Relaxed structures: amorphous Co81Hf10Ta9

A learned potential made each cell by melting and quenching, and DFT then relaxed it at 0 K.

A cell of the glass, with its volume free (Co81Hf10Ta9), relaxed in r2SCAN:
100
Lattice="10.7561 0 0 0 10.7561 0 0 0 10.7561" pbc="T T T"
Co 10.37 3.58 0.027
Co 0.742 1.398 0.184
Co 3.664 5.377 0.242
Co 8.691 2.053 0.281
Co 9.804 5.824 0.335
Co 7.177 0.126 0.49
Co 1.515 7.282 0.508
Co 2.03 3.454 0.551
Co 6.027 4.458 0.729
Co 4.151 7.923 0.797
Co 6.886 8.293 0.92
Co 9.5 0.07 1.006
Co 7.662 6.13 1.119
Co 3.238 1.48 1.339
Hf 9.752 8.169 1.515
Co 4.955 10.106 1.519
Co 8.422 3.933 1.663
Hf 5.826 1.848 1.947
Co 5.443 6.392 1.873
Co 1.087 0.016 1.977
Co 4.077 3.882 2.125
Co 2.32 8.759 2.164
Co 10.47 2.179 2.328
Hf 0.375 4.771 2.341
Hf 3.076 6.238 2.697
Co 8.163 1.582 2.768
Ta 7.353 9.777 2.754
Co 2.117 2.734 2.967
Co 8.978 6.037 3.069
Co 7.09 7.295 3.215
Co 4.863 8.51 3.19
Co 9.712 10.552 3.266
Co 0.642 7.169 3.41
Ta 3.31 0.124 3.45
Hf 6.235 4.728 3.513
Co 8.858 3.838 3.947
Co 0.832 9.402 3.902
Co 4.421 2.445 4.014
Co 5.717 0.149 4.188
Co 0.852 1.028 4.176
Co 2.75 8.249 4.438
Co 0.44 3.388 4.648
Co 3.328 4.404 4.651
Co 9.493 1.767 4.761
Ta 9.219 8.195 4.752
Co 4.734 6.675 4.854
Co 10.35 5.669 4.999
Co 6.571 8.584 5.047
Co 8.027 10.584 5.062
Hf 6.842 2.284 5.222
Co 1.931 6.122 5.205
Co 2.449 2.202 5.294
Co 7.683 6.253 5.462
Co 4.47 9.346 5.586
Co 10.255 10.407 5.611
Co 4.32 0.939 6.021
Co 0.704 8.047 5.978
Co 5.917 4.812 6.106
Co 9.344 3.778 6.342
Hf 2.005 10.345 6.261
Co 4.259 3.32 6.605
Co 3.075 7.822 6.705
Co 0.228 1.745 6.754
Ta 1.299 4.187 6.824
Co 3.604 5.586 6.931
Co 8.721 1.183 6.954
Co 9.678 6.605 7.028
Hf 6.368 10.48 7.069
Ta 5.64 7.345 7.205
Co 7.851 8.345 7.186
Co 2.628 1.92 7.545
Co 7.842 5.117 7.569
Co 6.973 2.811 7.728
Co 1.248 6.513 7.756
Ta 10 9.365 7.79
Co 3.92 9.86 8.088
Co 4.952 1.761 8.259
Co 1.635 8.755 8.502
Co 9.123 2.946 8.6
Co 1.283 0.3 8.679
Hf 5.418 4.687 8.734
Co 10.138 5.054 8.69
Co 0.797 2.813 8.939
Co 2.905 4.042 8.901
Co 7.586 0.745 9.051
Co 9.894 0.828 9.21
Ta 3.414 7.093 9.184
Ta 8.096 7.008 9.304
Co 10.601 7.461 9.528
Ta 5.778 9.092 9.708
Co 2.837 1.691 9.759
Co 8.556 9.4 9.907
Co 7.974 4.471 10.02
Co 1.28 5.29 10.016
Co 6.615 2.515 10.131
Co 5.021 0.689 10.273
Co 5.765 6.61 10.254
Co 0.233 9.654 10.388
Co 4.392 3.078 10.624
Hf 2.827 9.957 10.634

A cell of the glass, with its volume free (Co81Hf10Ta9), relaxed in r2SCAN:
100
Lattice="10.7498 0 0 0 10.7498 0 0 0 10.7498" pbc="T T T"
Co 1.751 1 0.081
Co 10.724 2.875 0.057
Hf 3.895 5.111 0.226
Co 10.102 0.571 0.361
Co 6.118 9.544 0.447
Hf 6.567 3.139 0.582
Co 9.101 9.062 0.591
Co 7.718 0.552 0.898
Co 5.174 7.191 0.855
Co 2.448 7.38 0.898
Co 2.205 3.336 1.142
Co 7.449 7.534 1.216
Hf 1.099 9.56 1.503
Co 8.932 2.481 1.613
Co 3.904 9.212 1.552
Co 5.474 0.886 1.703
Ta 8.57 5.078 1.738
Co 10.337 7.003 1.72
Co 4.454 3.321 2.116
Co 1.696 5.662 2.152
Co 3.121 0.937 2.263
Co 6.024 5.491 2.318
Ta 0.665 1.76 2.426
Co 0.121 4.155 2.362
Co 9.483 0.03 2.524
Co 7.503 9.545 2.54
Co 5.683 8.166 2.852
Co 6.73 3.248 3.075
Ta 3.743 6.631 3.177
Co 7.361 1.039 3.304
Co 2.58 3.733 3.409
Co 7.892 7.112 3.354
Co 1.232 7.575 3.484
Co 3.032 9.166 3.64
Co 5.179 10.307 3.584
Co 9.112 3.34 3.805
Ta 9.747 8.662 3.776
Co 9.969 5.787 3.933
Co 0.98 10.261 4.076
Ta 4.628 1.983 4.252
Co 4.916 4.518 4.252
Co 7.555 5.023 4.347
Co 9.823 1.265 4.394
Co 2.073 1.664 4.526
Co 1.984 5.605 4.661
Co 5.93 6.713 4.668
Co 6.937 8.986 4.789
Ta 0.484 3.55 5.109
Co 4.583 8.569 5.297
Hf 7.376 2.441 5.537
Co 8.494 10.578 5.542
Co 0.156 6.711 5.74
Co 1.957 8.263 5.656
Co 5.932 0.161 5.778
Co 3.313 3.681 5.831
Co 3.827 6.326 5.958
Hf 8.395 7.037 6.037
Hf 3.203 10.711 5.968
Co 0.458 0.625 6.11
Co 9.106 4.556 6.227
Co 10.36 9.056 6.206
Hf 5.975 4.958 6.609
Co 9.624 2.099 6.844
Co 1.782 2.332 7.009
Co 5.922 7.624 6.987
Co 7.578 9.218 7.249
Hf 1.655 5.365 7.322
Co 7.305 0.879 7.601
Hf 4.816 2.146 7.584
Co 3.31 8.014 7.57
Co 1.409 9.995 7.664
Co 9.523 10.604 7.746
Co 7.818 3.52 7.876
Co 0.777 7.8 7.951
Co 10.521 3.681 8.286
Co 3.869 4.528 8.251
Co 9.913 5.948 8.25
Hf 5.17 9.847 8.3
Co 7.581 6.025 8.401
Co 9.191 8.249 8.637
Co 2.952 0.755 8.717
Co 0.42 1.296 8.721
Co 5.052 6.489 8.79
Co 5.978 4.054 9.098
Ta 2.151 3.11 9.336
Co 2.455 6.677 9.363
Ta 8.752 1.885 9.468
Co 6.828 7.986 9.5
Co 7.918 10.163 9.536
Co 10.716 9.861 9.567
Co 6.081 1.035 9.807
Co 2.251 9.286 9.753
Co 8.682 4.357 10.028
Co 4.184 8.245 9.996
Co 0.344 7.711 10.258
Co 8.93 6.723 10.378
Ta 0.497 5.263 10.566
Co 6.699 5.743 10.596
Co 4.108 2.293 10.681
Co 3.996 10.734 10.679

A cell of the glass, with its volume free (Co81Hf10Ta9), relaxed in r2SCAN:
100
Lattice="10.7601 0 0 0 10.7601 0 0 0 10.7601" pbc="T T T"
Co 4.828 6.173 0.067
Co 8.763 6.756 0.091
Co 9.283 4.207 0.348
Co 5.384 1.294 0.36
Co 0.738 3.155 0.37
Co 7.427 2.596 0.501
Co 6.047 9.834 0.466
Co 6.608 7.653 0.556
Hf 0.482 5.923 0.724
Co 3.184 2.103 0.79
Co 8.488 9.192 0.861
Co 9.61 1.708 1.093
Ta 7.004 5.136 1.147
Co 4.326 8.289 1.127
Co 1.644 8.461 1.506
Co 2.969 6.376 1.752
Co 4.328 4.426 1.947
Co 10.466 10.341 1.973
Co 10.065 7.958 2.145
Co 1.075 1.829 2.238
Co 2.286 10.607 2.203
Co 4.602 0.069 2.286
Co 2.071 4.191 2.292
Co 5.847 2.674 2.368
Hf 7.461 0.488 2.486
Co 8.287 3.211 2.524
Co 10.543 3.816 2.459
Co 5.318 6.522 2.543
Co 7.748 7.408 2.595
Co 9.253 5.665 2.65
Co 5.948 8.948 2.802
Co 3.317 8.468 3.144
Co 9.761 1.671 3.484
Hf 3.491 2.199 3.578
Co 7.231 4.887 3.704
Co 0.865 8.994 3.824
Hf 0.979 6.185 3.885
Co 0.968 0.581 4.195
Co 5.064 4.469 4.225
Co 9.531 10.242 4.155
Co 9.387 7.952 4.332
Co 0.868 3.077 4.401
Co 3.804 6.481 4.387
Co 5.578 0.514 4.535
Co 3.044 10.455 4.537
Co 7.434 9.31 4.565
Co 6.715 2.715 4.678
Ta 6.503 6.952 4.834
Co 4.79 8.95 4.922
Ta 9.217 3.635 5.024
Co 2.711 4.328 5.094
Co 9.09 5.984 5.283
Co 2.468 8.233 5.286
Co 7.937 0.825 5.425
Co 10.154 1.252 5.918
Co 4.508 2.861 6.128
Co 0.199 7.463 6.248
Co 0.609 4.987 6.263
Co 1.318 10.011 6.316
Hf 2.067 1.848 6.393
Co 6.926 4.783 6.426
Co 4.522 5.141 6.424
Co 2.523 6.335 6.422
Co 4.146 0.263 6.526
Co 4.991 7.328 6.729
Hf 9.501 9.554 6.733
Co 8.03 7.45 6.805
Co 6.126 1.525 6.857
Hf 6.342 9.523 6.907
Co 8.088 2.822 7.171
Co 10.709 3.08 7.238
Co 2.648 4.173 7.654
Ta 3.269 8.815 7.701
Hf 9.265 5.276 7.893
Co 8.093 0.539 8.01
Co 0.187 0.688 8.07
Co 2.514 0.244 8.44
Co 5.253 4.251 8.411
Co 3.789 6.289 8.523
Ta 1.182 6.643 8.541
Co 0.862 9.21 8.603
Hf 6.587 6.562 8.743
Ta 4.057 2.065 8.794
Co 9.46 7.827 8.768
Co 1.539 2.426 9.048
Co 5.514 10.744 8.965
Co 6.622 2.149 9.056
Co 0.491 4.466 9.18
Co 7.48 9.043 9.289
Ta 9.47 2.331 9.354
Co 7.458 4.253 9.409
Co 4.996 8.346 9.487
Co 9.62 10.227 9.663
Hf 2.912 4.541 10.282
Co 2.68 7.567 10.285
Co 7.673 0.477 10.378
Ta 3.489 10.168 10.506
Co 0.029 8.437 10.647
Ta 0.959 0.583 10.67
Co 5.322 3.599 10.704

A cell of the glass, with its volume free (Co81Hf10Ta9), relaxed in r2SCAN:
100
Lattice="10.7636 0 0 0 10.7636 0 0 0 10.7636" pbc="T T T"
Co 5.129 7.538 0.147
Co 3.314 9.222 0.066
Co 8.67 10.236 0.22
Co 9.189 6.115 0.251
Co 2.302 0.717 0.589
Co 1.32 3.271 0.757
Co 3.244 4.678 0.947
Co 6.887 6.125 0.918
Co 5.664 3.901 1.061
Co 7.157 1.311 1.177
Hf 10.308 1.313 1.226
Co 2.634 6.9 1.177
Ta 6.064 9.711 1.232
Hf 8.262 3.756 1.28
Co 8.388 8.178 1.372
Ta 0.189 7.188 1.748
Co 4.862 1.849 1.83
Co 10.375 9.617 1.837
Co 10.531 4.654 1.89
Co 1.942 9.132 1.92
Co 4.755 6.011 1.971
Co 4.181 8.267 2.324
Co 3.858 10.605 2.261
Co 2.621 2.271 2.362
Co 8.618 6.126 2.595
Co 8.143 10.352 2.627
Co 6.61 7.676 2.822
Co 1.854 4.672 2.904
Co 6.74 2.93 3.025
Co 1.542 0.369 3.062
Co 0.268 2.728 3.317
Co 6.631 5.167 3.256
Co 8.7 1.791 3.472
Co 6.163 0.825 3.551
Hf 4.351 3.881 3.602
Co 10.169 0.133 3.941
Co 9.143 4.141 3.878
Co 10.531 6.263 3.941
Ta 2.366 6.926 3.883
Ta 8.967 8.314 4.002
Co 0.671 8.82 3.994
Co 5.566 9.4 4.099
Co 4.948 6.834 4.195
Co 3.116 9.344 4.209
Co 3.866 0.969 4.34
Co 2.187 2.558 4.77
Co 7.731 6.273 4.963
Co 1.639 0.1 5.326
Ta 0.672 4.531 5.272
Hf 7.223 3.274 5.449
Co 3.074 5.105 5.39
Hf 7.836 10.64 5.465
Co 5.587 1.197 5.93
Co 5.523 5.367 5.858
Co 6.332 7.95 5.901
Co 10.557 7.289 5.974
Co 10.288 9.721 6.043
Hf 10.4 1.782 6.062
Co 4.369 3.141 6.102
Co 9.242 5.192 6.23
Co 3.78 7.269 6.154
Co 1.741 8.652 6.179
Hf 4.238 9.814 6.583
Co 8.484 8.076 6.824
Co 2.899 1.345 6.873
Co 2.238 3.556 7.051
Co 7.536 1.36 7.539
Co 7.149 5.799 7.462
Co 4.088 5.121 7.614
Hf 1.758 6.35 7.553
Co 6.778 9.659 7.625
Co 1.199 10.588 7.626
Co 6.091 3.594 7.801
Co 0.254 4.298 7.936
Ta 8.75 3.429 8.017
Co 5.042 7.42 8.117
Co 0.12 8.471 8.094
Co 5.276 0.946 8.216
Ta 9.26 10.481 8.351
Co 3.95 2.774 8.479
Co 2.635 8.79 8.46
Ta 9.643 6.246 8.561
Co 3.081 0.274 9.067
Hf 0.967 2.022 9.12
Co 5.014 9.424 9.284
Co 2.485 4.344 9.372
Hf 7.337 7.918 9.559
Co 6.945 0.156 9.684
Co 7.633 4.785 9.727
Co 3.236 6.695 9.674
Ta 5.233 5.183 9.758
Co 6.249 2.474 9.898
Co 8.624 1.889 10.001
Co 1.264 7.835 10.141
Co 0.756 10.163 10.073
Co 10.071 3.825 10.234
Co 9.824 8.39 10.275
Co 0.914 5.533 10.476
Co 4.77 0.609 10.658
Co 3.591 2.639 10.691
